Relaxed structures from a DFT study of HCl adsorbed on bare InAs(110)

They can include metastable forms and reference structures, such as a clean host or a free molecule. Learned potentials proposed many of the starting structures, and made any amorphous part.

A slab (As30ClHIn30), relaxed in r2SCAN+rVV10 with the first 24 atoms held:
62
Lattice="12.9027 0 0 0 12.1648 0 0 0 26" pbc="T T F"
As 2.15 1.718 5.001
As 6.451 1.719 5
As 10.752 1.718 5.001
As 2.151 7.801 5
As 6.451 7.801 5
As 10.752 7.801 5
In 0 0.429 5.724
In 4.301 0.43 5.723
In 8.601 0.43 5.723
In 0 6.512 5.723
In 4.301 6.512 5.723
In 8.602 6.512 5.723
In 2.15 3.001 7.326
In 6.451 3 7.326
In 10.753 3.001 7.326
In 2.151 9.083 7.326
In 6.451 9.083 7.326
In 10.752 9.083 7.326
As 0 4.536 7.421
As 4.301 4.535 7.42
As 8.602 4.535 7.42
As 0 10.617 7.421
As 4.301 10.618 7.421
As 8.602 10.618 7.421
As 2.155 7.602 9.537
In 4.298 0.001 9.567
In 8.597 0.001 9.566
In 12.895 0.016 9.553
As 2.151 1.558 9.565
As 6.445 1.556 9.569
As 10.743 1.556 9.568
In 4.319 6.074 9.564
In 8.612 6.063 9.574
In 12.893 6.07 9.566
As 6.465 7.626 9.564
As 10.751 7.628 9.563
As 8.622 4.512 11.719
As 12.896 4.516 11.706
As 4.291 4.55 11.722
In 2.131 9.101 11.715
As 4.294 10.623 11.714
As 8.602 10.624 11.711
As 12.896 10.626 11.664
In 10.77 2.946 11.848
In 2.15 2.987 11.819
In 6.451 3.009 11.811
In 6.449 9.099 11.785
In 10.753 9.093 11.79
In 4.313 0.441 13.416
In 8.632 0.423 13.43
In 4.338 6.535 13.408
In 8.585 6.505 13.39
In 12.818 6.497 13.381
In 0.069 0.268 13.548
As 2.101 7.774 14.023
As 2.169 1.725 14.13
As 6.473 1.715 14.128
As 6.46 7.835 14.132
As 10.715 7.819 14.129
As 10.808 1.651 14.161
H 1.275 9.459 14.961
Cl 0.555 10.484 15.568

A slab (As30ClHIn30), relaxed in r2SCAN+rVV10 with the first 24 atoms held:
62
Lattice="12.9027 0 0 0 12.1648 0 0 0 26" pbc="T T F"
As 2.15 1.718 5.001
As 6.451 1.719 5
As 10.752 1.718 5.001
As 2.151 7.801 5
As 6.451 7.801 5
As 10.752 7.801 5
In 0 0.429 5.724
In 4.301 0.43 5.723
In 8.601 0.43 5.723
In 0 6.512 5.723
In 4.301 6.512 5.723
In 8.602 6.512 5.723
In 2.15 3.001 7.326
In 6.451 3 7.326
In 10.753 3.001 7.326
In 2.151 9.083 7.326
In 6.451 9.083 7.326
In 10.752 9.083 7.326
As 0 4.536 7.421
As 4.301 4.535 7.42
As 8.602 4.535 7.42
As 0 10.617 7.421
As 4.301 10.618 7.421
As 8.602 10.618 7.421
As 2.146 7.603 9.538
In 0.003 0 9.567
In 4.307 0.016 9.553
In 8.607 0.001 9.566
As 2.15 1.558 9.566
As 6.46 1.556 9.568
As 10.758 1.556 9.569
In 4.311 6.07 9.565
In 8.591 6.064 9.573
In 12.885 6.076 9.564
As 6.452 7.628 9.564
As 10.739 7.627 9.565
As 4.307 4.517 11.705
As 8.582 4.513 11.718
As 0.008 4.551 11.72
In 2.17 9.101 11.718
As 0.007 10.623 11.715
As 4.306 10.628 11.666
As 8.601 10.624 11.711
In 6.434 2.948 11.847
In 2.149 2.989 11.818
In 10.752 3.009 11.81
In 6.449 9.094 11.79
In 10.753 9.099 11.785
In 8.572 0.424 13.429
In 12.892 0.442 13.415
In 4.383 6.496 13.38
In 8.617 6.506 13.39
In 12.864 6.534 13.408
In 4.234 0.275 13.547
As 2.198 7.772 14.025
As 2.132 1.728 14.129
As 10.731 1.716 14.128
As 6.486 7.818 14.129
As 10.742 7.835 14.132
As 6.397 1.655 14.161
H 3.028 9.467 14.971
Cl 3.744 10.494 15.573
